Relaxed structures: Fm-3m Xe(111) on C2221 Y3TaO7(110)

6 cells of Xe(111) on 2 of Y3TaO7(110), with [1-21] along [001]; the film is strained by −1.0% and −1.1% in the plane and +0.7% along its normal. The learned potential PET-MAD placed the film on the substrate, for up to three pairs of terminations. DFT then relaxed up to 6 Å on each side of the interface, with the rest of the substrate held and the rest of the film rigid, and the same atoms of each slab alone.

The interface (O84Ta12Xe36Y36), relaxed in r2SCAN+rVV10:
168
Lattice="0 7.4245 0 -12.8481 0 0 0 0 51.84" pbc="T T F"
O -9.116 2.911 6.516
O -2.692 2.911 6.516
O -6.574 3.998 7.69
O -0.15 3.998 7.69
O -6.636 7.154 7.676
O -0.212 7.154 7.676
O -9.013 5.577 7.784
O -2.589 5.577 7.784
O -10.273 0.383 7.954
O -3.849 0.383 7.954
Ta -8.492 3.655 7.987
Ta -2.068 3.655 7.987
Y -11.876 1.955 8.125
Y -5.452 1.955 8.125
Y -11.462 5.593 8.127
Y -5.038 5.593 8.127
Ta -8.443 7.366 8.313
Ta -2.019 7.366 8.313
O -7.814 1.823 8.658
O -1.39 1.823 8.658
O -10.462 3.604 8.737
O -4.038 3.604 8.737
O -8.305 3.871 10.19
O -1.881 3.871 10.19
O -8.434 7.16 10.157
O -2.01 7.16 10.157
O -11.773 1.746 10.253
O -5.349 1.746 10.253
O -11.733 5.653 10.309
O -5.309 5.653 10.309
Y -7.485 1.853 10.976
Y -1.061 1.853 10.976
Y -10.441 3.727 10.977
Y -4.017 3.727 10.977
Y -10.739 0 11.432
Y -4.315 0 11.432
Y -7.357 5.468 11.385
Y -0.933 5.468 11.385
O -9.542 1.867 12.002
O -3.118 1.867 12.002
O -9.446 5.568 12.056
O -3.022 5.568 12.056
O -6.532 0.188 12.261
O -0.108 0.188 12.261
O -6.658 3.405 12.357
O -0.234 3.405 12.357
O -6.94 5.568 13.841
O -0.516 5.568 13.841
O -10.857 7.236 13.755
O -4.433 7.236 13.755
O -10.906 4.02 13.905
O -4.482 4.02 13.905
Y -9.802 1.91 14.247
Y -3.378 1.91 14.247
Ta -12.786 3.712 14.243
Ta -6.362 3.712 14.243
Ta -12.794 0 14.255
Ta -6.37 0 14.255
Y -9.354 5.622 14.252
Y -2.93 5.622 14.252
O -8.249 0.308 14.593
O -1.825 0.308 14.593
O -12.216 1.856 14.658
O -5.792 1.856 14.658
O -8.299 3.524 14.743
O -1.875 3.524 14.743
O -12.498 7.117 16.141
O -6.074 7.117 16.141
O -12.624 3.9 16.237
O -6.2 3.9 16.237
O -9.71 1.856 16.442
O -3.286 1.856 16.442
O -9.627 5.568 16.501
O -3.203 5.568 16.501
Y -11.814 1.802 17.073
Y -5.39 1.802 17.073
Y -8.414 3.712 17.125
Y -1.99 3.712 17.125
Y -8.64 0 17.443
Y -2.216 0 17.443
Y -11.663 5.515 17.495
Y -5.239 5.515 17.495
O -7.426 1.856 18.068
O -1.002 1.856 18.068
O -7.343 5.568 18.127
O -0.919 5.568 18.127
O -10.853 0.188 18.331
O -4.429 0.188 18.331
O -10.979 3.405 18.427
O -4.555 3.405 18.427
O -8.759 7.233 19.828
O -2.337 7.233 19.825
O -8.764 3.963 19.875
O -2.342 3.964 19.872
O -11.248 5.565 19.91
O -4.827 5.565 19.912
Ta -10.706 0.006 20.285
Ta -4.283 0.006 20.287
Y -1.278 1.915 20.344
Ta -10.629 3.712 20.31
Ta -4.205 3.712 20.31
Y -7.271 5.585 20.335
Y -0.847 5.587 20.329
Y -7.699 1.917 20.351
O -10.132 1.839 20.709
O -3.711 1.84 20.707
O -12.586 0.276 20.786
O -6.163 0.275 20.795
O -12.557 3.493 20.777
O -6.132 3.492 20.785
O -10.35 7.083 22.156
O -3.918 7.086 22.156
O -10.388 3.887 22.315
O -3.959 3.887 22.318
O -1.302 2.078 22.536
O -7.617 5.434 22.519
O -1.197 5.44 22.504
O -7.727 2.088 22.552
Y -12.574 3.706 23.08
Y -6.136 3.705 23.094
Y -9.742 1.573 23.169
Y -3.31 1.573 23.172
Y -6.574 7.398 23.414
Y -0.149 7.4 23.401
Y -9.656 5.656 23.584
Y -3.22 5.659 23.585
O -11.755 1.789 23.918
O -5.321 1.783 23.928
O -11.788 5.6 24.12
O -5.351 5.602 24.133
O -8.614 0.027 24.279
O -2.175 0.029 24.286
Xe -1.814 3.644 26.136
Xe -10.096 3.61 26.63
Xe -5.975 3.6 27.225
Xe -12.467 0.008 27.269
Xe -3.931 7.318 27.396
Xe -8.162 7.331 27.634
Xe -12.428 4.767 30.639
Xe -1.724 1.073 30.89
Xe -8.167 4.714 30.874
Xe -3.856 4.764 30.861
Xe -10.326 1.08 30.956
Xe -5.992 1.074 30.978
Xe -12.426 2.291 34.44
Xe -8.144 2.291 34.44
Xe -3.861 2.291 34.44
Xe -10.285 6.003 34.44
Xe -6.002 6.003 34.44
Xe -1.72 6.003 34.44
Xe -10.285 3.529 37.999
Xe -6.002 3.529 37.999
Xe -1.72 3.529 37.999
Xe -12.426 7.241 37.999
Xe -8.144 7.241 37.999
Xe -3.861 7.241 37.999
Xe -10.295 1.06 41.629
Xe -6.013 1.06 41.629
Xe -1.73 1.06 41.629
Xe -12.437 4.772 41.629
Xe -8.154 4.772 41.629
Xe -3.871 4.772 41.629
Xe -12.433 2.296 45.252
Xe -8.15 2.296 45.252
Xe -3.868 2.296 45.252
Xe -10.292 6.008 45.252
Xe -6.009 6.008 45.252
Xe -1.726 6.008 45.252

The strained slab of Fm-3m Xe(111) alone (Xe36), relaxed in r2SCAN+rVV10:
36
Lattice="0 7.4245 0 -12.8481 0 0 0 0 32" pbc="T T F"
Xe -10.291 3.519 7.013
Xe -6.01 3.513 6.998
Xe -1.726 3.518 7.011
Xe -12.432 7.228 6.998
Xe -8.149 7.224 6.978
Xe -3.867 7.225 6.994
Xe -10.29 1.043 10.603
Xe -6.011 1.049 10.596
Xe -1.729 1.036 10.612
Xe -12.432 4.751 10.61
Xe -8.149 4.766 10.613
Xe -3.868 4.758 10.61
Xe -12.42 2.286 14.211
Xe -8.137 2.286 14.211
Xe -3.854 2.286 14.211
Xe -10.278 5.998 14.211
Xe -5.996 5.998 14.211
Xe -1.713 5.998 14.211
Xe -10.278 3.523 17.769
Xe -5.996 3.523 17.769
Xe -1.713 3.523 17.769
Xe -12.42 7.236 17.769
Xe -8.137 7.236 17.769
Xe -3.854 7.236 17.769
Xe -10.289 1.055 21.399
Xe -6.006 1.055 21.399
Xe -1.723 1.055 21.399
Xe -12.43 4.767 21.399
Xe -8.147 4.767 21.399
Xe -3.865 4.767 21.399
Xe -12.427 2.29 25.022
Xe -8.144 2.29 25.022
Xe -3.861 2.29 25.022
Xe -10.285 6.002 25.022
Xe -6.003 6.002 25.022
Xe -1.72 6.002 25.022

The interface (O84Ta12Xe36Y36), relaxed in r2SCAN+rVV10:
168
Lattice="0 7.4245 0 -12.8481 0 0 0 0 51.84" pbc="T T F"
O -10.548 3.737 6.787
O -4.124 3.737 6.787
O -7.382 1.874 6.935
O -0.958 1.874 6.935
O -7.415 5.501 7.143
O -0.991 5.501 7.143
Y -9.498 1.954 7.495
Y -3.074 1.954 7.495
Y -12.584 3.684 7.641
Y -6.16 3.684 7.641
Y -9.423 5.281 7.904
Y -2.999 5.281 7.904
Y -6.603 7.416 7.983
Y -0.179 7.416 7.983
O -11.442 5.785 8.524
O -5.018 5.785 8.524
O -11.543 1.722 8.555
O -5.119 1.722 8.555
O -8.778 0.171 8.762
O -2.354 0.171 8.762
O -8.801 3.376 8.918
O -2.377 3.376 8.918
O -6.569 3.981 10.301
O -0.145 3.981 10.301
O -6.606 7.205 10.297
O -0.182 7.205 10.297
O -9.032 5.548 10.372
O -2.607 5.548 10.372
Y -11.878 1.871 10.739
Y -5.454 1.871 10.739
Y -11.466 5.624 10.723
Y -5.042 5.624 10.723
Ta -8.446 3.713 10.791
Ta -2.022 3.713 10.791
Ta -8.531 7.417 10.767
Ta -2.107 7.417 10.767
O -10.393 0.242 11.213
O -3.969 0.242 11.213
O -7.907 1.852 11.177
O -1.483 1.852 11.177
O -10.393 3.516 11.26
O -3.97 3.516 11.26
O -8.303 3.9 12.747
O -1.879 3.9 12.747
O -8.177 7.117 12.65
O -1.753 7.117 12.65
O -11.813 1.856 12.951
O -5.388 1.856 12.951
O -11.73 5.568 13.01
O -5.306 5.568 13.01
Y -7.493 1.802 13.582
Y -1.069 1.802 13.582
Y -10.516 3.712 13.635
Y -4.092 3.712 13.635
Y -10.742 0 13.952
Y -4.318 0 13.952
Y -7.341 5.515 14.004
Y -0.917 5.515 14.004
O -9.528 1.856 14.577
O -3.105 1.856 14.577
O -9.446 5.568 14.636
O -3.022 5.568 14.636
O -6.532 0.188 14.84
O -0.108 0.188 14.84
O -6.658 3.405 14.936
O -0.234 3.405 14.936
O -10.857 7.236 16.334
O -4.433 7.236 16.334
O -6.94 5.568 16.42
O -0.516 5.568 16.42
O -10.906 4.02 16.485
O -4.482 4.02 16.485
Ta -12.794 0 16.835
Ta -6.37 0 16.835
Y -9.802 1.91 16.826
Y -3.378 1.91 16.826
Ta -12.786 3.712 16.822
Ta -6.362 3.712 16.822
Y -9.354 5.622 16.831
Y -2.93 5.622 16.831
O -8.249 0.308 17.172
O -1.825 0.308 17.172
O -12.216 1.856 17.237
O -5.792 1.856 17.237
O -8.299 3.524 17.323
O -1.875 3.524 17.323
O -12.498 7.117 18.721
O -6.074 7.117 18.721
O -12.624 3.9 18.817
O -6.2 3.9 18.817
O -9.704 1.828 19.013
O -3.276 1.831 19.014
O -9.613 5.573 19.076
O -3.188 5.573 19.078
Y -8.407 3.707 19.645
Y -1.988 3.701 19.645
Y -11.802 1.744 19.679
Y -5.368 1.751 19.682
Y -8.696 0.01 20.075
Y -2.281 0.007 20.099
Y -11.67 5.553 20.091
Y -5.244 5.557 20.099
O -7.412 1.939 20.76
O -0.997 1.928 20.771
O -7.373 5.455 20.822
O -0.953 5.451 20.825
O -10.848 0.147 20.889
O -4.422 0.153 20.887
O -10.726 3.426 20.904
O -4.29 3.444 20.919
O -8.683 7.324 22.309
O -2.268 7.3 22.349
O -11.337 5.518 22.4
O -4.917 5.534 22.418
Ta -10.714 3.642 22.746
Ta -4.287 3.658 22.767
Y -7.702 1.885 22.945
Y -1.279 1.865 22.972
Y -7.287 5.669 22.961
Y -0.843 5.652 22.957
Ta -10.652 7.358 23.047
O -8.867 4.068 23.061
O -2.454 4.092 23.134
Ta -4.247 7.369 23.071
O -10.15 1.853 23.29
O -3.728 1.862 23.274
O -12.566 0.271 23.368
O -6.165 0.292 23.366
O -12.523 3.421 23.364
O -6.092 3.436 23.391
O -9.997 6.586 24.503
O -3.64 6.662 24.572
Xe -1.47 1.218 26.45
Xe -7.763 4.931 26.575
Xe -12.243 5.01 26.648
Xe -5.741 1.114 26.893
Xe -10.011 1.344 27.033
Xe -3.599 4.632 27.093
Xe -10.029 6.005 30.386
Xe -5.767 6.05 30.44
Xe -12.192 2.317 30.455
Xe -3.58 2.284 30.534
Xe -7.847 2.35 30.493
Xe -1.458 6.023 30.462
Xe -10.018 3.546 34.023
Xe -5.736 3.546 34.023
Xe -1.453 3.546 34.023
Xe -12.16 7.259 34.023
Xe -7.877 7.259 34.023
Xe -3.594 7.259 34.023
Xe -10.018 1.071 37.582
Xe -5.736 1.071 37.582
Xe -1.453 1.071 37.582
Xe -12.16 4.784 37.582
Xe -7.877 4.784 37.582
Xe -3.594 4.784 37.582
Xe -12.17 2.315 41.212
Xe -7.887 2.315 41.212
Xe -3.605 2.315 41.212
Xe -10.029 6.027 41.212
Xe -5.746 6.027 41.212
Xe -1.463 6.027 41.212
Xe -10.025 3.551 44.835
Xe -5.742 3.551 44.835
Xe -1.46 3.551 44.835
Xe -12.167 7.263 44.835
Xe -7.884 7.263 44.835
Xe -3.601 7.263 44.835
